Relaxed surfaces of CaSc3O5 (Cmcm)

Miller indices refer to the conventional cell with roughly a = 3.1 Å, b = 10.2 Å, c = 13.1 Å. A slab's termination, or an adsorbate's site, needn't be the most stable one. Unless it was free, the lattice is the bulk crystal's, which may come from another functional.

A (130) slab (10 Ca, 50 O and 30 Sc atoms), relaxed in r2SCAN:
90
Lattice="6.9604 0 0 0 13.1824 0 0 0 26.4016" pbc="T T F"
O 1.307 3.296 7.556
Ca 5.934 3.296 7.587
O 4.08 1.823 8.029
O 4.08 4.768 8.029
Sc 2.016 1.505 8.171
Sc 2.016 5.087 8.171
O 0.039 0.598 8.481
O 0.039 5.993 8.481
Sc 4.823 0.059 8.653
Sc 4.823 6.532 8.653
O 2.724 7.132 8.796
O 2.724 12.642 8.796
Sc 0.772 8.009 9.037
Sc 0.772 11.765 9.037
Ca 3.861 9.887 9.215
O 5.612 8.345 9.305
O 5.612 11.429 9.305
O 1.513 9.887 9.463
O 6.228 3.296 9.834
Ca 3.931 3.296 9.891
O 2.016 1.842 10.227
O 2.016 4.75 10.227
Sc 6.872 1.475 10.414
Sc 6.872 5.116 10.414
O 4.907 0.639 10.717
O 4.907 5.952 10.717
Sc 2.798 6.6 10.896
Sc 2.798 13.173 10.896
O 0.686 7.241 11.06
O 0.686 12.532 11.06
Sc 5.659 8.098 11.362
Sc 5.659 11.676 11.362
O 3.578 8.405 11.564
O 3.578 11.369 11.564
Ca 1.736 9.887 11.812
O 6.373 9.887 11.928
Ca 1.831 3.296 12.192
O 4.148 3.296 12.172
O 6.928 1.818 12.552
O 6.928 4.773 12.552
Sc 4.818 1.473 12.706
Sc 4.818 5.118 12.706
O 2.845 0.62 13.044
O 2.845 5.971 13.044
Sc 0.737 0 13.201
Sc 0.737 6.591 13.201
O 5.589 7.212 13.358
O 5.589 12.562 13.358
Sc 3.616 8.065 13.695
Sc 3.616 11.709 13.695
O 1.505 8.409 13.85
O 1.505 11.364 13.85
O 4.285 9.887 14.229
Ca 6.603 9.887 14.21
O 2.06 3.296 14.473
Ca 6.698 3.296 14.59
O 4.856 1.814 14.838
O 4.856 4.777 14.838
Sc 2.775 1.507 15.039
Sc 2.775 5.084 15.039
O 0.787 0.65 15.342
O 0.787 5.941 15.342
Sc 5.635 0.009 15.506
Sc 5.635 6.582 15.506
O 3.527 7.23 15.685
O 3.527 12.544 15.685
Sc 1.562 8.066 15.987
Sc 1.562 11.708 15.987
O 6.418 8.433 16.174
O 6.418 11.341 16.174
Ca 4.503 9.887 16.51
O 2.205 9.887 16.568
O 6.92 3.296 16.939
O 2.822 1.753 17.097
O 2.822 4.838 17.097
Ca 4.573 3.296 17.187
Sc 0.701 1.418 17.365
Sc 0.701 5.174 17.365
O 5.71 0.541 17.606
O 5.71 6.05 17.606
Sc 3.61 6.651 17.749
Sc 3.61 13.123 17.749
O 1.434 7.19 17.92
O 1.434 12.584 17.92
Sc 6.418 8.096 18.23
Sc 6.418 11.678 18.23
O 4.354 8.415 18.373
O 4.354 11.359 18.373
O 0.166 9.887 18.845
Ca 2.5 9.887 18.814

A (131) slab (10 Ca, 50 O and 30 Sc atoms), relaxed in r2SCAN with the first 35 atoms held:
90
Lattice="6.9604 0 0 2.0746 13.3828 0 0 0 26.7225" pbc="T T F"
Sc 2.811 5.697 11.411
O 7.652 6.268 11.694
Ca 1.873 2.237 12.067
O 4.18 2.239 12.055
O 6.941 0.72 12.192
Sc 5.687 7.063 12.157
Sc 4.821 0.345 12.309
O 3.567 7.375 12.395
Sc 2.811 12.19 12.547
O 4.931 12.822 12.475
O 7.652 11.557 12.619
O 6.941 3.621 12.7
Sc 5.687 10.651 12.785
Sc 4.821 3.933 12.937
O 3.567 10.277 12.903
Ca 1.675 8.76 13.028
O 6.329 8.758 13.04
O 2.856 4.729 13.401
Sc 7.697 5.299 13.684
O 5.577 5.87 13.966
O 2.105 1.841 14.328
Ca 6.759 1.839 14.34
Sc 3.612 6.665 14.43
O 4.867 0.322 14.465
Sc 4.821 13.33 14.582
O 1.492 6.978 14.667
O 2.856 12.425 14.748
Sc 7.697 11.792 14.82
O 5.577 11.159 14.892
O 4.867 3.223 14.973
Sc 3.612 10.254 15.058
Sc 2.747 3.536 15.21
O 8.453 9.879 15.175
O 4.254 8.36 15.312
Ca 6.561 8.362 15.3
O 1.349 3.088 7.535
Ca 5.991 3.134 7.591
O 4.104 1.582 7.745
Sc 2.039 1.22 7.867
Ca 5.83 9.909 7.878
O 7 0.312 7.967
O 4.838 12.526 8.083
Sc 6.936 13.144 8.101
Sc 2.853 11.57 8.246
O 4.112 4.461 8.28
O 3.725 9.89 8.389
O 7.693 11.206 8.362
Sc 2.054 4.734 8.453
O 7.012 5.487 8.958
Sc 4.872 6.145 9.079
O 2.743 6.601 9.455
Ca 3.973 2.685 9.835
O 6.256 2.662 9.792
Sc 7.728 7.421 9.757
O 2.036 1.165 9.934
Sc 6.885 0.768 10.054
O 5.625 7.695 10.213
O 6.981 13.287 10.204
O 2.741 11.977 10.333
Sc 4.888 12.592 10.267
O 2.037 4.013 10.425
Ca 3.78 9.127 10.485
Sc 7.726 10.979 10.454
Sc 6.891 4.349 10.688
O 1.446 9.121 10.692
O 5.668 10.715 10.657
O 4.919 5.114 11.12
O 0.755 4.231 15.625
Sc 5.647 4.872 15.902
O 3.524 5.501 16.236
O 6.943 1.39 16.69
Sc 1.592 6.391 16.749
O 4.879 13.27 16.669
Ca 4.603 1.415 16.849
Sc 2.775 12.876 16.856
O 6.446 6.552 16.96
Sc 5.655 11.385 17.018
O 7.753 11.993 16.979
O 3.491 10.818 17.112
O 2.849 2.916 17.204
Sc 8.438 9.931 17.268
Sc 0.787 3.088 17.442
O 6.393 9.536 17.365
O 2.167 8.084 17.577
Ca 4.463 8.059 17.684
O 5.715 3.936 17.842
Sc 3.518 4.649 18.195
O 1.448 4.987 18.372
Sc 6.392 5.549 18.749
O 4.559 6.167 19.052

A (132) slab (10 Ca, 50 O and 30 Sc atoms), relaxed in r2SCAN:
90
Lattice="6.9604 0 0 -2.8112 13.9666 0 0 0 26.1683" pbc="T T F"
Sc 5.572 6.071 7.674
O 3.661 6.214 7.935
Ca 1.86 7.511 8.369
O -0.532 7.644 8.487
O 2.672 3.476 8.617
O 2.021 0.35 8.771
Ca 6.655 0.355 8.829
Sc 0.805 4.089 8.768
O 3.561 9.08 8.817
Sc -1.301 9.509 8.796
O 0.652 10.396 8.752
O -2.041 11.545 8.839
O 2.004 12.844 8.799
Sc 2.739 10.973 8.88
Sc -0.048 12.477 8.861
O 5.706 4.724 9.271
Sc 3.591 5.09 9.594
O 4.876 1.612 9.818
Sc 2.842 1.877 9.763
O 1.497 5.498 9.989
O 0.731 2.697 10.483
Ca -0.39 6.712 10.715
O 4.259 6.722 10.82
Sc 5.589 3.191 10.867
O 1.502 8.241 10.928
Sc 3.588 8.562 10.868
O -1.389 9.519 10.88
Sc 0.736 10.17 10.933
O -0.053 12.14 10.909
O 2.837 10.857 10.98
Sc -2.158 11.752 10.983
O 4.168 13.649 10.979
Ca 1.871 13.639 11.074
O 3.549 3.759 11.356
O 2.746 0.959 11.807
Sc 1.544 4.386 11.85
Sc 0.686 1.205 12.119
O -0.559 4.647 12.197
O 5.674 1.893 12.718
Ca 4.488 5.878 12.907
O 2.178 5.932 12.97
Sc 1.537 7.832 13.047
O 3.507 8.769 13.021
Sc 3.548 2.41 13.084
O -0.58 7.455 13.087
Sc -1.338 9.393 13.084
O 0.777 10.018 13.148
Sc 2.748 10.955 13.121
O -2.096 11.331 13.082
O 2.106 12.855 13.198
Ca -0.204 12.908 13.261
O 1.421 2.927 13.451
O 0.694 0.173 13.972
Sc -0.551 3.615 14.049
Sc 5.552 0.434 14.318
O 4.349 3.862 14.361
O 3.546 1.061 14.812
Ca 2.413 5.148 15.094
O 0.116 5.138 15.189
Sc -0.518 7.035 15.185
O 1.447 7.929 15.188
Sc 3.548 8.617 15.235
O 2.783 10.546 15.24
Sc 1.507 1.629 15.302
O 4.337 6.647 15.259
O -1.287 9.268 15.288
Sc 0.697 10.224 15.3
O 0.026 12.065 15.348
Ca -2.286 12.074 15.454
O 6.365 2.123 15.685
O 2.787 13.288 16.179
Sc 4.254 2.943 16.406
O 2.22 3.208 16.35
Sc 0.694 13.696 16.574
O 1.389 0.096 16.897
Ca 0.44 4.465 17.34
Sc 4.332 6.31 17.307
O -0.635 7.242 17.33
Sc 1.545 7.814 17.288
Sc 6.29 0.731 17.4
O 5.075 4.47 17.397
O 2.28 5.942 17.369
O 3.632 8.391 17.416
Sc -1.375 9.278 17.372
O 0.723 9.707 17.351
O 4.424 1.344 17.551
O -2.144 11.143 17.681
Ca 2.425 11.276 17.799
O 0.623 12.573 18.233
Sc -1.288 12.716 18.494

A (012) slab (8 Ca, 40 O and 24 Sc atoms), relaxed in r2SCAN:
72
Lattice="3.1027 0 0 0 24.5433 0 0 0 25.9542" pbc="T T F"
O 0 20.805 7.763
O 0 1.964 8.021
O 1.551 23.656 7.976
O 0 5.314 8.203
Ca 1.551 3.382 8.501
Sc 0 0.19 8.639
Sc 1.551 21.755 8.569
Sc 1.551 6.514 8.67
O 0 8.124 8.678
Sc 0 19.008 8.655
Sc 1.551 9.585 8.914
Ca 1.551 15.86 8.959
Sc 1.551 12.586 9.051
O 0 11.101 9.178
O 0 14.057 9.388
O 0 17.22 9.846
O 1.551 19.85 9.785
O 0 22.54 10.176
O 1.551 0.705 10.349
O 0 3.544 10.66
O 1.551 6.28 10.666
O 1.551 9.479 10.935
O 1.551 12.41 11.296
Sc 0 10.886 11.424
Sc 1.551 23.311 11.403
Sc 0 1.636 11.503
Ca 0 7.694 11.578
Sc 0 13.951 11.56
Ca 0 20.248 11.563
Sc 1.551 4.528 11.658
O 1.551 15.498 11.815
Sc 0 17.036 11.808
O 1.551 18.409 12.33
O 0 24.324 12.521
O 1.551 21.611 12.57
O 1.551 2.515 12.848
O 0 5.153 13.106
O 1.551 7.887 13.433
O 0 10.6 13.384
O 0 13.803 13.625
Sc 1.551 15.175 14.146
O 0 16.713 14.139
Sc 0 3.14 14.297
Ca 1.551 11.964 14.392
Sc 1.551 18.26 14.395
Ca 1.551 24.517 14.377
Sc 1.551 6.031 14.452
Sc 1.551 21.325 14.53
Sc 0 8.9 14.551
O 0 19.801 14.658
O 0 22.733 15.019
O 0 1.388 15.288
O 1.551 4.124 15.294
O 0 6.963 15.606
O 1.551 9.672 15.778
O 1.551 14.991 16.108
O 0 12.361 16.169
O 1.551 18.154 16.566
O 1.551 21.11 16.776
Sc 0 19.625 16.903
Ca 0 16.351 16.995
Sc 0 22.626 17.04
Sc 0 1.154 17.284
Sc 1.551 7.478 17.315
Sc 1.551 13.203 17.3
O 1.551 24.087 17.276
Sc 0 10.456 17.385
Ca 0 4.286 17.453
O 1.551 2.354 17.751
O 1.551 5.704 17.933
O 0 8.555 17.978
O 1.551 11.407 18.191
